Relaxed surfaces of HfO2 (P42/nmc)

Miller indices refer to the conventional cell with roughly a = 3.6 Å, c = 5.2 Å. A slab's termination, or an adsorbate's site, needn't be the most stable one. Unless it was free, the lattice is the bulk crystal's, which may come from another functional.

A (101) slab (6 Hf and 12 O atoms), relaxed in r2SCAN:
18
Lattice="3.5768 0 0 0 6.3135 0 0 0 22.686" pbc="T T F"
O 2.683 0.543 7.593
O 0.894 4.052 7.774
Hf 2.683 4.964 8.398
Hf 0.894 1.684 8.522
O 2.683 2.616 9.063
O 0.894 6.149 9.342
O 2.683 4.759 10.481
O 0.894 1.958 10.708
Hf 2.683 2.868 11.278
Hf 0.894 5.94 11.408
O 2.683 0.537 11.978
O 0.894 4.05 12.205
O 2.683 2.66 13.344
O 0.894 6.192 13.623
Hf 2.683 0.811 14.164
Hf 0.894 3.845 14.288
O 2.683 4.757 14.912
O 0.894 1.952 15.093

A (101) slab with F added as an adsorbate (1 F, 12 Hf and 24 O atoms, net moment 1 μB), relaxed in r2SCAN with the first 20 atoms held:
37
Lattice="-7.1536 0 0 -3.5768 -6.3135 0 0 0 22.686" pbc="T T F"
O -8.048 -5.77 6.343
O -4.471 -5.77 6.343
O -6.259 -2.261 6.524
O -2.683 -2.261 6.524
Hf -4.471 -1.35 7.148
Hf -0.894 -1.35 7.148
Hf -6.259 -4.63 7.272
Hf -2.683 -4.63 7.272
O -8.048 -3.697 7.813
O -4.471 -3.697 7.813
O -6.259 -0.165 8.092
O -2.683 -0.165 8.092
O -4.471 -1.555 9.231
O -0.894 -1.555 9.231
O -6.259 -4.356 9.458
O -2.683 -4.356 9.458
Hf -8.048 -3.445 10.028
Hf -4.471 -3.445 10.028
Hf -6.259 -0.373 10.158
Hf -2.683 -0.373 10.158
O -8.082 -5.787 10.667
O -4.451 -5.782 10.728
O -6.281 -2.255 10.901
O -2.619 -2.271 11.014
O -4.555 -3.646 12.066
O -7.832 -3.725 12.204
O -6.283 -6.261 12.38
O -6.293 -0.243 12.402
Hf -4.46 -5.527 12.904
Hf -6.315 -2.372 12.955
Hf -8.149 -5.619 13.059
Hf -2.71 -2.475 13.062
O -4.446 -1.531 13.558
O -0.956 -1.521 13.647
O -2.744 -4.382 13.708
O -5.632 -4.086 14.085
F -7.533 -5.364 14.867

A (101) slab (12 Hf and 24 O atoms), relaxed in r2SCAN with the first 20 atoms held:
36
Lattice="-7.1536 0 0 -3.5768 -6.3135 0 0 0 22.686" pbc="T T F"
O -8.048 -5.77 6.343
O -4.471 -5.77 6.343
O -6.259 -2.261 6.524
O -2.683 -2.261 6.524
Hf -4.471 -1.35 7.148
Hf -0.894 -1.35 7.148
Hf -6.259 -4.63 7.272
Hf -2.683 -4.63 7.272
O -8.048 -3.697 7.813
O -4.471 -3.697 7.813
O -6.259 -0.165 8.092
O -2.683 -0.165 8.092
O -4.471 -1.555 9.231
O -0.894 -1.555 9.231
O -6.259 -4.356 9.458
O -2.683 -4.356 9.458
Hf -8.048 -3.445 10.028
Hf -4.471 -3.445 10.028
Hf -6.259 -0.373 10.158
Hf -2.683 -0.373 10.158
O -8.049 -5.779 10.73
O -4.472 -5.775 10.727
O -6.259 -2.263 10.956
O -2.68 -2.263 10.956
O -8.045 -3.657 12.096
O -4.468 -3.651 12.094
O -6.262 -0.12 12.373
O -2.682 -0.12 12.372
Hf -8.052 -5.511 12.912
Hf -4.475 -5.499 12.916
Hf -6.26 -2.471 13.039
Hf -2.681 -2.472 13.038
O -4.471 -1.551 13.66
O -0.894 -1.56 13.665
O -6.25 -4.36 13.846
O -2.683 -4.362 13.845
